Relaxed structures: Pnma PbBr2(100) on P42/mnm SnO2(100)

1 cell of PbBr2(100) on 3 of SnO2(100), with [010] along [010]; the film is strained by +0.4% and +0.4% in the plane and +0.0% along its normal. The learned potential PET-MAD placed the film on the substrate, for up to three pairs of terminations. DFT then relaxed up to 6 Å on each side of the interface, with the rest of the substrate held and the rest of the film rigid, and the same atoms of each slab alone.

The interface (20 Br, 48 O, 10 Pb and 24 Sn atoms), relaxed in r2SCAN+rVV10:
102
Lattice="0 4.7519 0 -9.6145 0 0 0 0 56" pbc="T T F"
O -6.41 1.725 6.864
O -3.206 1.725 6.864
O -0.001 1.725 6.864
Sn -8.013 2.321 7.899
Sn -4.808 2.321 7.899
Sn -1.603 2.321 7.899
O -6.41 3.425 8.758
O -3.205 3.425 8.758
O 0 3.425 8.758
O -8.013 0.973 9.416
O -4.809 0.973 9.416
O -1.604 0.973 9.416
Sn -6.411 0.005 10.301
Sn -3.206 0.005 10.301
Sn -0.001 0.005 10.301
O -8.013 3.822 11.208
O -4.809 3.822 11.208
O -1.604 3.822 11.208
O -6.41 1.451 11.76
O -3.205 1.451 11.76
O 0 1.451 11.76
Sn -8.012 2.376 12.673
Sn -4.807 2.376 12.673
Sn -1.602 2.376 12.673
O -6.41 3.3 13.596
O -3.205 3.3 13.596
O 0 3.3 13.596
O -8.012 0.923 14.125
O -4.807 0.923 14.125
O -1.602 0.923 14.125
Sn -6.41 0 15.048
Sn -3.205 0 15.048
Sn 0 0 15.048
O -8.012 3.828 15.972
O -4.807 3.828 15.972
O -1.602 3.828 15.972
O -6.41 1.452 16.501
O -3.205 1.452 16.501
O 0 1.452 16.501
Sn -8.012 2.376 17.424
Sn -4.807 2.376 17.424
Sn -1.602 2.376 17.424
O -6.41 3.3 18.348
O -3.205 3.3 18.348
O 0 3.3 18.348
O -8.012 0.923 18.877
O -4.807 0.923 18.877
O -1.602 0.923 18.877
Sn -6.41 0 19.8
Sn -3.205 0 19.8
Sn 0 0 19.8
O -8.014 3.821 20.713
O -4.809 3.823 20.697
O -1.599 3.823 20.718
O -6.424 1.43 21.267
O -3.186 1.444 21.253
O -0.004 1.443 21.28
Sn -4.801 2.361 22.124
Sn -8.027 2.383 22.181
Sn -1.595 2.397 22.202
O -6.395 3.329 23.024
O -3.236 3.351 23.024
O -9.6 3.369 23.091
O -8.004 1.029 23.726
O -4.793 1.04 23.672
O -1.629 1.044 23.723
Sn -6.386 4.704 24.477
Sn -3.216 4.666 24.555
Sn -0.024 4.741 24.641
O -1.65 3.91 25.495
O -7.935 3.965 25.53
O -4.843 4.13 25.612
Br -0.038 1.513 26.909
Pb -8.007 3.894 27.993
Br -0.732 3.819 29.668
Br -7.1 1.474 29.877
Br -3.319 1.446 30.701
Pb -0.064 1.464 31.578
Pb -4.776 3.801 31.876
Br -8.019 3.827 32.59
Br -2.437 3.804 33.591
Br -5.528 1.47 33.85
Br -9.554 1.437 34.858
Pb -3.134 1.425 35.6
Pb -7.938 3.795 35.847
Br -4.747 3.813 36.593
Br -0.719 3.837 37.593
Br -7.243 1.433 37.857
Br -3.219 1.456 38.865
Pb -0.021 1.475 39.601
Pb -4.827 3.85 39.854
Br -8.024 3.832 40.592
Br -2.437 3.804 41.602
Br -5.528 1.47 41.862
Br -9.536 1.443 42.842
Pb -3.214 1.442 43.579
Pb -8.013 3.813 43.93
Br -4.687 3.82 44.773
Br -0.947 3.825 45.49
Br -7.387 1.445 45.975
Pb -0.093 1.447 47.524
Br -8.831 3.823 49.021

The strained slab of Pnma PbBr2(100) alone (20 Br and 10 Pb atoms), relaxed in r2SCAN+rVV10:
30
Lattice="0 4.7519 0 -9.6145 0 0 0 0 35.84" pbc="T T F"
Br -8.818 1.458 6.622
Pb -7.934 3.86 8.119
Br -0.639 3.835 9.67
Br -7.083 1.451 10.145
Br -3.347 1.455 10.872
Pb -0.011 1.456 11.714
Pb -4.811 3.814 12.06
Br -8.103 3.83 12.799
Br -2.501 3.81 13.787
Br -5.593 1.476 14.047
Br -0.004 1.443 15.055
Pb -3.199 1.43 15.796
Pb -8.002 3.801 16.043
Br -4.812 3.819 16.789
Br -0.783 3.842 17.79
Br -7.308 1.439 18.053
Br -3.284 1.462 19.062
Pb -0.086 1.481 19.798
Pb -4.892 3.856 20.051
Br -8.088 3.838 20.788
Br -2.501 3.81 21.799
Br -5.593 1.476 22.058
Br -9.601 1.449 23.039
Pb -3.279 1.448 23.776
Pb -8.078 3.819 24.127
Br -4.751 3.826 24.97
Br -1.012 3.831 25.687
Br -7.451 1.45 26.172
Pb -0.158 1.453 27.721
Br -8.896 3.829 29.218
